Relaxed structures from a DFT study of the aqueous cleavage of the Si-Si bond of Si(NH2)3-SiH3 (a cluster model of silicon-rich nitride) by HF; 3 further explicit waters

They can include metastable forms and fragments. Learned potentials proposed many of the starting structures.

The reactants' complex (1 F, 16 H, 3 N, 3 O and 2 Si atoms, singlet), relaxed in B3LYP-D4 in a continuum of water:
25
pbc="F F F"
N 1.159 1.609 -1.821
Si -0.081 0.588 -1.293
N -0.497 0.862 0.477
N 0.511 -1.026 -1.222
Si -2.048 1 -2.507
F 1.543 0.651 2.132
O -1.743 -1.455 1.576
O 0.413 -1.39 3.253
O 2.947 -0.799 0.423
H 0.979 2.51 -2.259
H 2.117 1.526 -1.486
H 0.361 0.838 1.116
H -1.126 0.113 0.848
H 0.825 -1.438 -2.102
H -0.037 -1.716 -0.706
H -3.172 0.243 -1.895
H -1.866 0.542 -3.908
H -2.392 2.447 -2.513
H -2.551 -1.379 2.105
H -1.004 -1.518 2.235
H 1.013 -2.144 3.146
H 0.896 -0.611 2.851
H -0.965 1.761 0.637
H 2.51 -0.24 1.114
H 2.207 -0.973 -0.2

The products' complex (1 F, 16 H, 3 N, 3 O and 2 Si atoms, singlet), relaxed in B3LYP-D4 in a continuum of water:
25
pbc="F F F"
N -0.433 -1.874 -0.198
Si 0.037 -0.962 1.232
N -1.78 -0.085 1.222
N -0.266 -1.439 2.856
Si -0.663 2.791 -1.415
F 1.583 -1.705 1.233
O 2.829 0.58 -0.846
O 0.632 0.573 0.923
O 0.961 -0.758 -2.342
H -0.008 -2.798 -0.265
H 0.417 -1.157 -1.598
H -2.552 -0.717 1.456
H -1.819 0.691 1.889
H 0.385 -2.033 3.36
H -1.144 -1.32 3.351
H -1.238 3.729 -2.413
H -1.323 1.472 -1.561
H -0.91 3.327 -0.054
H 2.22 0.109 -1.47
H 2.894 1.48 -1.198
H 0.793 2.664 -1.654
H -1.992 0.316 0.304
H 1.486 0.593 0.442
H 1.311 -1.517 -2.831
H -1.422 -1.961 -0.425

An intermediate (1 F, 16 H, 3 N, 3 O and 2 Si atoms, singlet), relaxed in B3LYP-D4 in a continuum of water:
25
pbc="F F F"
N 1.604 0.107 0.145
Si 0.258 0.75 -0.782
N -1.31 0.997 -0.038
N -0.323 -1.174 -1.129
Si 0.545 1.177 -3.083
F 0.742 2.371 -0.403
O 1.368 0.102 2.944
O -1.369 -0.083 2.576
O -1.007 -2.545 1.418
H 1.907 -0.85 -0.03
H -1.366 0.359 1.684
H 1.71 0.96 3.238
H -2.102 0.455 -0.381
H -1.154 -1.224 -1.726
H 0.402 -1.715 -1.611
H -0.325 2.303 -3.534
H 1.949 1.587 -3.382
H 0.242 0.022 -3.979
H 2.426 0.71 0.153
H -1.845 -3.032 1.398
H -0.554 -1.689 -0.259
H -1.594 1.971 0.054
H 1.443 0.123 1.948
H -1.209 -1.706 1.905
H -0.438 0.023 2.877

An intermediate (1 F, 16 H, 3 N, 3 O and 2 Si atoms, singlet), relaxed in B3LYP-D4 in a continuum of water:
25
pbc="F F F"
N -0.615 0.395 -1.156
Si 0.876 -0.155 0.035
N 1.935 0.892 -0.822
N 2.408 -0.624 1.268
Si 0.64 -2.416 -0.615
F -2.336 1.224 1.441
O -1.723 3.059 -0.287
O 0.072 0.316 1.407
O -3.151 -0.745 -0.034
H -1.489 -0.117 -0.949
H -0.848 1.397 -1.049
H -1.074 3.644 0.131
H 2.936 0.944 -0.657
H 2.118 -1.289 1.992
H 2.745 0.207 1.766
H 0.15 -2.529 -2.018
H 1.927 -3.163 -0.532
H -0.338 -3.144 0.244
H -0.402 0.238 -2.146
H -2.941 -1.563 0.441
H 3.218 -1.036 0.793
H 1.668 1.389 -1.666
H -1.997 2.422 0.43
H -2.912 -0.01 0.597
H -0.865 0.665 1.385

An intermediate (1 F, 16 H, 3 N, 3 O and 2 Si atoms, singlet), relaxed in B3LYP-D4 in a continuum of water:
25
pbc="F F F"
N 1.874 -1.099 -0.022
Si 0.684 -0.062 -0.723
N 2.142 0.715 -1.911
N 0.388 1.536 -0.137
Si -0.533 -0.834 -2.592
F -2.805 0.137 0.554
O -2.628 0.474 3.13
O -0.198 -0.776 3.051
O -0.605 -0.784 0.413
H 1.599 -1.912 0.522
H 2.806 -1.217 -0.41
H 2.891 1.154 -1.362
H 2.592 0.007 -2.5
H -0.431 1.742 0.427
H 0.76 2.375 -0.574
H -0.519 -2.324 -2.682
H -0.005 -0.328 -3.893
H -1.968 -0.431 -2.531
H 0.513 -0.17 3.31
H -2.76 0.404 2.143
H -2.595 1.424 3.318
H 1.787 1.437 -2.546
H -1.039 -0.275 3.211
H -0.347 -0.831 1.381
H -1.603 -0.365 0.422

An intermediate (1 F, 16 H, 3 N, 3 O and 2 Si atoms, singlet), relaxed in B3LYP-D4 in a continuum of water:
25
pbc="F F F"
N 2.316 -1.582 0.132
Si 0.918 -0.581 0.005
N 2.009 0.615 -1.28
N 0.651 0.867 0.96
Si -0.668 -1.005 -1.692
F -2.04 -0.963 2.313
O -3.486 1.072 1.081
O -1.385 2.386 -0.218
O -0.019 -1.569 1.208
H 2.299 -2.451 0.658
H 3.113 -1.535 -0.496
H 2.858 0.99 -0.842
H 2.316 0.111 -2.118
H 0.335 0.718 1.918
H 1.386 1.573 0.97
H -0.745 -2.474 -1.953
H -0.377 -0.359 -3.006
H -2.04 -0.58 -1.298
H -0.646 1.865 0.208
H -2.998 0.349 1.521
H -2.787 1.577 0.607
H 1.47 1.422 -1.61
H -1.265 3.295 0.097
H -0.061 -2.519 1.021
H -1.153 -1.222 1.814

An intermediate (1 F, 16 H, 3 N, 3 O and 2 Si atoms, singlet), relaxed in B3LYP-D4 in a continuum of water:
25
pbc="F F F"
N -1.192 1.224 -0.418
Si -0.47 -0.478 0.362
N 0.063 -2.209 1.245
N 1.177 -0.224 -0.368
Si -1.384 -1.709 -1.52
F -2.042 -0.689 1.115
O 1.683 2.262 -1.347
O 0.053 0.398 1.791
O 1.313 2.822 1.419
H -0.87 2.044 0.104
H -2.215 1.24 -0.396
H -0.745 -2.708 1.63
H 0.702 -2.031 2.025
H 1.926 -0.238 0.328
H 1.427 -0.911 -1.079
H -1.852 -3.082 -1.141
H -0.466 -1.944 -2.685
H -2.591 -1.059 -2.127
H 0.878 1.955 1.609
H 2.609 2.268 -1.632
H 1.504 1.306 -1.046
H 0.543 -2.859 0.615
H -0.649 0.487 2.449
H 1.508 2.767 0.459
H -0.91 1.371 -1.391

An intermediate (1 F, 16 H, 3 N, 3 O and 2 Si atoms, singlet), relaxed in B3LYP-D4 in a continuum of water:
25
pbc="F F F"
N 1.235 1.627 0.583
Si 1.542 0.294 -0.426
N 3.401 0.241 0.161
N -0.254 0.391 -1.163
Si -2.388 1.117 1.63
F 2.112 0.541 -1.954
O -0.659 -2.855 -0.71
O 1.412 -1.294 -0.019
O -3.041 -1.666 -0.16
H -2.819 -0.82 0.335
H 1.913 2.007 1.237
H 3.493 0.038 1.162
H 3.903 1.118 -0.012
H -0.437 -0.356 -1.841
H -0.416 1.275 -1.656
H -3.708 1.759 2.045
H -1.661 2.412 1.261
H -1.794 0.966 3.026
H 0.317 2.046 0.711
H 0.613 -1.827 -0.274
H -0.995 0.321 -0.439
H 3.92 -0.494 -0.331
H -0.637 -3.046 -1.66
H -3.511 -1.365 -0.954
H -1.542 -2.429 -0.551

A reactant or product on its own (9 H, 3 N and 2 Si atoms, singlet), relaxed in B3LYP-D4 in a continuum of water:
14
pbc="F F F"
N -1.488 -0.746 0.813
Si -0.305 0.21 0.003
N 0.025 1.766 0.665
N -0.851 0.567 -1.597
Si 1.698 -1.021 0.151
H -2.474 -0.488 0.8
H -1.377 -1.754 0.9
H -0.626 2.532 0.494
H 0.435 1.847 1.593
H -1.258 -0.184 -2.152
H -0.305 1.189 -2.191
H 2.717 -0.473 -0.79
H 1.503 -2.456 -0.203
H 2.305 -0.989 1.514
